Relaxed point defects in SiC (P63mc)

Each is one defect in a periodic cell, named by the atoms that it adds and removes. Nearby atoms may have rearranged, and its site needn't be the most stable one. Unless it was free, the lattice is the bulk crystal's, which may come from another functional.

Ir in place of one Si atom (C48IrSi47, charge -1, atomic moments summing to 1.2 μB), relaxed in r2SCAN:
96
Lattice="0 0 10.0762 9.233 5.3307 0 0 10.6613 0" pbc="T T T"
Si 4.621 2.671 0
Si 0.002 5.321 0.003
Si 3.086 5.332 0
Si 6.157 5.332 0.001
Si 4.612 8.002 0.002
Si 3.069 10.668 0.004
Si 7.696 13.32 0.003
C 1.684 2.756 1.838
C 7.563 8.04 1.819
C 9.2 15.854 1.827
C 0.002 5.325 1.891
C 6.147 5.325 1.887
C 3.09 5.354 1.885
C 1.537 7.979 1.885
C 4.594 8.005 1.888
C 3.072 10.667 1.893
C 6.139 10.668 1.885
C 4.64 13.326 1.885
C 7.688 13.302 1.888
Si 3.099 1.791 2.523
Si 4.613 4.442 2.514
Si 1.561 4.457 2.523
Si 3.077 7.112 2.516
Si 6.137 7.102 2.517
Ir 9.232 7.107 2.492
Si 1.536 9.755 2.518
Si 4.606 9.773 2.517
Si 7.68 9.781 2.515
Si 6.158 12.434 2.516
Si 9.226 12.431 2.517
Si 7.678 15.087 2.52
C 3.082 1.779 4.419
C 1.544 4.443 4.419
C 4.616 4.441 4.411
C -0.001 7.103 4.413
C 3.078 7.11 4.41
C 6.151 7.108 4.412
C 1.533 9.771 4.413
C 4.613 9.774 4.413
C 7.692 9.767 4.411
C 6.158 12.435 4.41
C 7.692 15.097 4.414
C 0.006 1.775 4.586
Si 0.002 5.324 5.035
Si 3.079 5.333 5.035
Si 6.159 5.332 5.032
Si 1.539 7.995 5.034
Si 4.616 7.996 5.035
Si 3.072 10.664 5.036
Si 6.156 10.66 5.033
Si 4.62 13.325 5.035
Si 7.695 13.325 5.036
Si 1.541 2.665 5.063
Si 9.228 5.332 5.059
Si 7.696 7.988 5.057
C 0.001 5.328 6.924
C 3.084 5.335 6.92
C 6.155 5.33 6.92
C 1.539 7.99 6.921
C 4.611 8 6.922
C 7.681 8.004 6.947
C 0.001 10.643 6.949
C 3.076 10.662 6.925
C 6.151 10.664 6.921
C 4.624 13.329 6.921
C 7.695 13.318 6.923
C 1.558 2.675 6.952
Si 1.539 0.89 7.564
Si 0.004 3.553 7.562
Si 3.094 3.562 7.561
Si 1.543 6.214 7.555
Si 4.621 6.224 7.555
Si 7.694 6.217 7.556
Si 0.001 8.871 7.559
Si 3.073 8.885 7.556
Si 6.146 8.891 7.558
Si 7.694 11.544 7.557
Si 4.615 11.554 7.555
Si 6.162 14.215 7.555
C 0.004 3.554 9.45
C 3.103 3.568 9.435
C 4.622 6.228 9.449
C 7.688 6.216 9.44
C 0.001 8.862 9.438
C 6.137 8.897 9.436
C 6.165 14.216 9.449
C 1.54 0.891 9.452
C 1.542 6.214 9.45
C 3.072 8.889 9.452
C 7.695 11.542 9.452
C 4.614 11.555 9.451
Si 1.55 2.674 10.075
Si 1.535 7.992 10.074
Si 7.686 7.995 10.055
Si 6.15 10.661 10.074
Si 9.226 15.986 10.059

Ir in place of one Si atom (C48IrSi47, charge -3, atomic moments summing to 1.2 μB), loosely relaxed in r2SCAN:
96
Lattice="0 0 10.0762 9.233 5.3307 0 0 10.6613 0" pbc="T T T"
Si 1.517 2.653 0.034
Si 4.614 2.673 0.007
Si 0 5.318 0.006
Si 3.083 5.325 0.008
Si 6.166 5.337 0.005
Si 9.229 5.352 0.02
Si 1.531 7.994 0.005
Si 4.62 8.005 0.005
Si 7.71 7.982 0.019
Si 3.066 10.668 0.006
Si 6.148 10.656 0.005
Si 7.703 13.326 0.005
C 1.697 2.756 1.835
C 7.519 8.084 1.805
C 9.221 15.797 1.807
C 6.152 5.329 1.888
C 3.092 5.351 1.889
C 1.545 7.968 1.89
C 4.585 8.003 1.889
C 3.074 10.662 1.889
C 6.133 10.68 1.89
C 9.232 10.657 1.889
C 4.642 13.327 1.889
C 7.686 13.297 1.889
Si 3.07 1.792 2.515
Si 1.548 4.427 2.515
Si 4.614 4.44 2.508
Si 3.074 7.107 2.507
Si 6.154 7.12 2.507
Ir 9.211 7.098 2.505
Si 1.518 9.771 2.51
Si 4.607 9.774 2.509
Si 7.682 9.755 2.51
Si 6.154 12.436 2.507
Si 9.229 12.43 2.508
Si 7.704 15.098 2.507
C 3.082 1.78 4.416
C 1.544 4.443 4.416
C 4.617 4.442 4.41
C 0.002 7.102 4.41
C 3.081 7.108 4.408
C 6.155 7.11 4.411
C 1.536 9.767 4.412
C 4.613 9.776 4.411
C 7.69 9.772 4.412
C 6.158 12.438 4.408
C 7.697 15.101 4.412
C 0.015 1.784 4.634
Si 0.002 5.318 5.028
Si 3.076 5.329 5.03
Si 6.166 5.336 5.025
Si 1.541 7.996 5.028
Si 4.621 7.996 5.028
Si 3.068 10.667 5.027
Si 6.159 10.661 5.028
Si 4.616 13.325 5.03
Si 7.697 13.328 5.028
Si 0.006 0.023 5.051
Si 1.53 2.659 5.061
Si 7.718 7.988 5.052
C 0 5.331 6.919
C 3.085 5.336 6.92
C 6.155 5.329 6.917
C 1.542 7.988 6.917
C 4.611 7.999 6.918
C 3.075 10.66 6.919
C 6.149 10.668 6.917
C 4.624 13.329 6.919
C 7.694 13.319 6.918
C 1.565 2.681 6.957
C 7.673 8.009 6.952
C 0.001 10.635 6.951
Si 1.538 0.892 7.566
Si 0.004 3.552 7.566
Si 3.092 3.562 7.572
Si 1.542 6.213 7.557
Si 4.622 6.223 7.557
Si 7.697 6.22 7.561
Si 0.003 8.868 7.566
Si 3.074 8.886 7.557
Si 6.144 8.894 7.566
Si 7.694 11.545 7.557
Si 4.612 11.554 7.556
Si 6.161 14.215 7.557
C 0.001 3.564 9.443
C 3.097 3.565 9.439
C 1.544 6.213 9.45
C 7.686 6.214 9.434
C 0.004 8.863 9.429
C 3.072 8.885 9.45
C 6.138 8.899 9.429
C 1.547 11.545 9.443
C 4.613 11.557 9.449
C 4.623 6.227 9.451
C 7.692 11.545 9.45
C 6.165 14.216 9.451

Ir in place of one Si atom (C48IrSi47, charge -2, atomic moments summing to 1.8 μB), relaxed in r2SCAN:
96
Lattice="0 0 10.0762 9.233 5.3307 0 0 10.6613 0" pbc="T T T"
Si 1.549 2.671 0.004
Si 4.621 2.673 0.006
Si -0.001 5.32 0.007
Si 3.086 5.331 0.006
Si 6.164 5.335 0.007
Si 1.535 7.988 0.006
Si 4.613 8.003 0.006
Si 7.683 8.001 0.002
Si -0.001 10.649 0.003
Si 3.069 10.666 0.006
Si 6.147 10.661 0.006
Si 7.699 13.32 0.006
C 1.698 2.757 1.824
C 7.534 8.085 1.821
C 9.23 15.809 1.823
C -0.001 5.328 1.889
C 6.155 5.331 1.889
C 3.095 5.351 1.89
C 1.546 7.968 1.89
C 4.588 8.003 1.889
C 3.075 10.661 1.889
C 6.134 10.681 1.89
C 4.643 13.331 1.89
C 7.686 13.299 1.889
Ir 0 1.779 2.509
Si 3.081 1.787 2.512
Si 1.549 4.439 2.512
Si 4.618 4.443 2.511
Si 3.076 7.108 2.512
Si 6.15 7.118 2.511
Si 1.53 9.763 2.512
Si 4.608 9.775 2.511
Si 7.681 9.769 2.512
Si 6.154 12.436 2.512
Si 9.231 12.43 2.51
Si 7.701 15.094 2.512
C 3.079 1.781 4.413
C 1.543 4.441 4.413
C 4.619 4.443 4.411
C -0.001 7.102 4.411
C 3.077 7.107 4.41
C 6.151 7.113 4.412
C 1.536 9.766 4.413
C 4.611 9.775 4.411
C 7.687 9.773 4.413
C 6.155 12.438 4.41
C 7.696 15.097 4.413
C 9.231 7.106 4.605
Si 4.616 2.665 5.031
Si 0 5.32 5.029
Si 3.077 5.329 5.031
Si 6.165 5.336 5.028
Si 1.538 7.995 5.03
Si 4.615 7.996 5.029
Si 3.069 10.666 5.03
Si 6.154 10.661 5.03
Si 7.695 13.325 5.03
Si 0 0.007 5.056
Si 1.531 2.66 5.057
Si 7.701 7.991 5.055
C 3.084 5.334 6.919
C 6.158 5.332 6.92
C 1.54 7.986 6.919
C 4.609 7.998 6.919
C 3.075 10.661 6.922
C 6.148 10.667 6.919
C 9.232 10.658 6.921
C 4.624 13.33 6.92
C 7.693 13.319 6.919
C 1.557 2.675 6.953
C 7.674 8.007 6.951
C 0.001 10.638 6.952
Si 1.538 0.889 7.565
Si 0 3.551 7.565
Si 3.093 3.562 7.562
Si 1.541 6.212 7.556
Si 4.621 6.223 7.556
Si 7.698 6.221 7.564
Si 0.002 8.868 7.561
Si 3.072 8.884 7.556
Si 6.142 8.893 7.561
Si 7.692 11.545 7.556
Si 4.613 11.554 7.556
Si 6.162 14.217 7.556
C 0.001 3.555 9.45
C 3.104 3.568 9.434
C 1.543 6.21 9.45
C 4.623 6.227 9.45
C 7.694 6.219 9.448
C 0.002 8.856 9.434
C 3.07 8.886 9.45
C 6.132 8.9 9.433
C 7.692 11.542 9.45
C 4.612 11.557 9.45
C 6.166 14.217 9.45
C 1.541 11.549 9.45

Ir in place of one Si atom (C48IrSi47, atomic moments summing to 0.6 μB), loosely relaxed in r2SCAN:
96
Lattice="0 0 10.0762 9.233 5.3307 0 0 10.6613 0" pbc="T T T"
Si 3.08 5.331 0
Si 9.232 10.651 -0.001
Si 4.622 13.321 0
C 7.569 8.02 1.814
C 9.193 15.865 1.812
C 1.641 2.721 1.885
C 0 5.318 1.889
C 3.084 5.341 1.885
C 6.141 5.319 1.882
C 1.532 7.977 1.878
C 4.59 8 1.879
C 3.069 10.661 1.887
C 6.138 10.66 1.878
C 4.631 13.321 1.884
C 7.687 13.296 1.88
Si 4.609 4.434 2.516
Si 1.554 4.465 2.539
Si 3.071 7.108 2.515
Si 6.113 7.091 2.51
Ir 9.215 7.092 2.507
Si 1.543 9.749 2.514
Si 4.605 9.768 2.514
Si 7.679 9.783 2.514
Si 3.109 12.433 2.539
Si 6.155 12.427 2.515
Si 9.226 12.427 2.514
Si 7.661 15.069 2.51
C 1.551 4.449 4.425
C 4.619 4.44 4.41
C 0.003 7.102 4.408
C 3.082 7.107 4.407
C 6.16 7.107 4.404
C 1.54 9.768 4.405
C 4.616 9.772 4.407
C 7.694 9.771 4.405
C 3.092 12.438 4.425
C 6.16 12.436 4.408
C 7.698 15.102 4.404
C 0.042 1.799 4.549
Si 0.004 5.327 5.038
Si 3.087 5.334 5.04
Si 6.159 5.329 5.03
Si 1.543 7.99 5.029
Si 4.62 7.996 5.03
Si 7.694 8.005 5.049
Si 0.01 10.651 5.047
Si 3.08 10.659 5.037
Si 6.156 10.661 5.029
Si 4.627 13.327 5.04
Si 7.699 13.323 5.03
Si 1.574 2.682 5.075
C 0.002 5.326 6.923
C 3.085 5.332 6.926
C 6.156 5.327 6.915
C 1.542 7.988 6.915
C 4.615 7.995 6.916
C 7.691 7.999 6.934
C 0.003 10.652 6.933
C 3.078 10.658 6.923
C 6.155 10.663 6.915
C 4.625 13.326 6.925
C 7.696 13.319 6.915
C 1.56 2.673 6.956
Si 7.691 6.214 7.544
Si 0.003 8.868 7.544
Si 6.147 8.89 7.545
Si 0.007 3.552 7.559
Si 3.095 3.559 7.566
Si 1.543 6.214 7.553
Si 4.621 6.221 7.552
Si 3.076 8.882 7.55
Si 1.545 11.549 7.558
Si 4.618 11.549 7.553
Si 7.696 11.544 7.551
Si 6.163 14.212 7.552
C 1.539 6.208 9.448
C 4.618 6.22 9.447
C 7.683 6.21 9.43
C -0.001 8.858 9.426
C 3.069 8.883 9.445
C 6.135 8.892 9.427
C 4.61 11.548 9.448
C 7.693 11.538 9.446
C 6.16 14.21 9.446
C 3.094 3.558 9.455
C 9.23 8.876 9.453
C 1.533 11.544 9.452
Si 7.671 7.988 10.032
Si 9.216 15.971 10.031
Si 1.545 2.664 10.063
Si 6.151 5.324 10.069
Si 1.534 7.985 10.066
Si 4.608 7.996 10.068
Si 3.071 10.659 10.075
Si 6.148 10.658 10.066
Si 7.693 13.313 10.068

Ir in place of one Si atom (C92IrSi91, charge +1), relaxed in r2SCAN:
184
Lattice="1.5388 7.996 10.0762 10.7718 7.996 0 -9.233 10.6613 0" pbc="T T T"
Si 6.152 5.331 0.002
Si -4.615 7.997 0.001
Si -1.54 7.996 0.002
Si 1.538 7.997 0.001
Si 4.614 7.997 0
Si -3.077 10.66 0.002
Si 0 10.661 0
Si 3.076 10.661 -0.001
Si -1.539 13.326 0
Si 1.54 13.326 0
Si 4.619 13.325 0
C 9.149 10.71 1.848
C 1.622 2.713 1.85
C 0 5.336 1.89
C 3.087 5.34 1.886
C -4.617 7.997 1.889
C -1.54 7.998 1.89
C 1.538 7.998 1.889
C 4.615 7.998 1.888
C 7.688 7.992 1.889
C -6.152 10.658 1.891
C -3.078 10.66 1.889
C -0.001 10.661 1.887
C 3.074 10.662 1.887
C 6.142 10.665 1.885
C -4.603 13.328 1.888
C -1.537 13.324 1.887
C 1.54 13.325 1.887
C 4.618 13.325 1.888
C 7.685 13.336 1.886
C -3.079 15.99 1.89
C -0.005 15.977 1.885
C 3.081 15.978 1.886
C 1.536 18.559 1.85
Si -1.549 4.485 2.532
Si 1.548 4.485 2.533
Si -3.079 7.116 2.523
Si -0.001 7.118 2.521
Si 3.078 7.118 2.521
Si 6.145 7.103 2.522
Si -4.609 9.769 2.523
Si -1.538 9.775 2.52
Si 1.536 9.776 2.517
Si 4.605 9.773 2.52
Si 7.652 9.759 2.531
Ir 10.77 9.77 2.502
Si -6.113 12.424 2.535
Si -3.068 12.434 2.522
Si 0.002 12.437 2.518
Si 3.077 12.438 2.517
Si 6.152 12.44 2.522
Si -4.613 15.104 2.523
Si -1.546 15.094 2.522
Si 1.538 15.096 2.521
Si 4.623 15.096 2.521
Si -0.034 17.737 2.533
Si 3.108 17.738 2.534
C 1.543 4.448 4.419
C -0.002 7.108 4.414
C 3.079 7.109 4.414
C -4.618 9.773 4.415
C -1.541 9.772 4.413
C 1.537 9.773 4.411
C 4.614 9.773 4.412
C 7.688 9.772 4.417
C -6.149 12.438 4.42
C -3.076 12.437 4.414
C 0 12.438 4.411
C 3.077 12.438 4.411
C 6.154 12.439 4.414
C 9.228 12.443 4.418
C -4.615 15.104 4.415
C -1.54 15.101 4.414
C 1.538 15.101 4.413
C 4.616 15.102 4.414
C 7.691 15.105 4.415
C -3.078 17.768 4.415
C -0.004 17.762 4.419
C 3.079 17.762 4.419
C 1.539 20.434 4.515
Si -0.001 5.336 5.043
Si -1.542 7.998 5.037
Si 1.538 7.998 5.033
Si 4.617 7.998 5.037
Si -3.078 10.66 5.038
Si -0.002 10.661 5.032
Si 3.075 10.662 5.032
Si 6.147 10.664 5.04
Si -4.607 13.329 5.043
Si -1.537 13.325 5.037
Si 1.538 13.324 5.036
Si 4.613 13.326 5.038
Si 7.685 13.333 5.043
Si -6.147 15.998 5.041
Si -3.076 15.992 5.041
Si -0.002 15.981 5.043
Si 3.077 15.981 5.043
Si 6.152 15.992 5.041
Si -1.544 18.654 5.046
Si 4.619 18.654 5.046
Si 9.204 10.677 5.06
Si 1.538 18.624 5.061
Si 3.106 21.338 5.061
C 1.538 7.994 6.923
C -3.081 10.66 6.924
C -0.002 10.661 6.922
C 3.078 10.661 6.922
C 6.155 10.662 6.925
C -4.613 13.327 6.928
C -1.539 13.328 6.924
C 1.538 13.325 6.924
C 4.616 13.329 6.925
C 7.692 13.329 6.929
C 10.77 13.325 6.926
C -6.151 15.992 6.927
C -3.077 15.993 6.928
C -0.001 15.989 6.929
C 3.077 15.989 6.929
C 6.153 15.993 6.928
C 9.23 15.991 6.925
C -4.615 18.658 6.925
C -1.54 18.658 6.93
C 1.538 18.652 6.939
C 4.615 18.657 6.929
C -0.005 21.325 6.939
C 3.082 21.325 6.939
Si -0.004 8.882 7.544
Si 3.079 8.883 7.545
Si -1.544 11.552 7.545
Si 1.537 11.552 7.544
Si 4.618 11.553 7.545
Si -7.693 16.876 7.546
Si 7.688 11.555 7.564
Si -3.076 14.217 7.558
Si 0 14.212 7.557
Si 3.076 14.213 7.558
Si 6.153 14.218 7.559
Si 9.231 14.216 7.558
Si -4.614 16.882 7.557
Si -1.538 16.879 7.56
Si 1.538 16.872 7.565
Si 4.615 16.879 7.56
Si 7.692 16.881 7.556
Si -3.079 19.547 7.558
Si -0.003 19.544 7.563
Si 3.079 19.544 7.563
Si 6.154 19.546 7.558
Si 1.539 22.212 7.561
Si 4.625 22.213 7.563
C 3.079 8.882 9.444
C -1.551 11.556 9.44
C 1.538 11.552 9.443
C 4.627 11.556 9.441
C 10.767 16.878 9.443
C 3.077 24.862 9.441
C -3.078 14.217 9.452
C -0.001 14.214 9.453
C 3.077 14.214 9.453
C 6.155 14.217 9.453
C 9.232 14.214 9.453
C -4.616 16.881 9.453
C -1.539 16.881 9.453
C 1.538 16.879 9.456
C 4.615 16.88 9.453
C 7.693 16.881 9.452
C -3.078 19.547 9.453
C -0.002 19.546 9.454
C 3.077 19.547 9.453
C 6.154 19.546 9.451
C -1.54 22.213 9.456
C 1.538 22.21 9.452
C 4.62 22.21 9.454
Si 1.537 7.984 10.025
Si -0.011 10.666 10.024
Si 3.086 10.666 10.024
Si -1.542 13.331 10.073
Si 1.538 13.33 10.073
Si 4.618 13.332 10.073
Si 9.227 15.989 10.073
Si -4.613 18.655 10.074
Si 7.688 18.656 10.071
Si -3.073 21.322 10.075
Si 1.534 23.983 10.073
Si 4.621 23.983 10.073
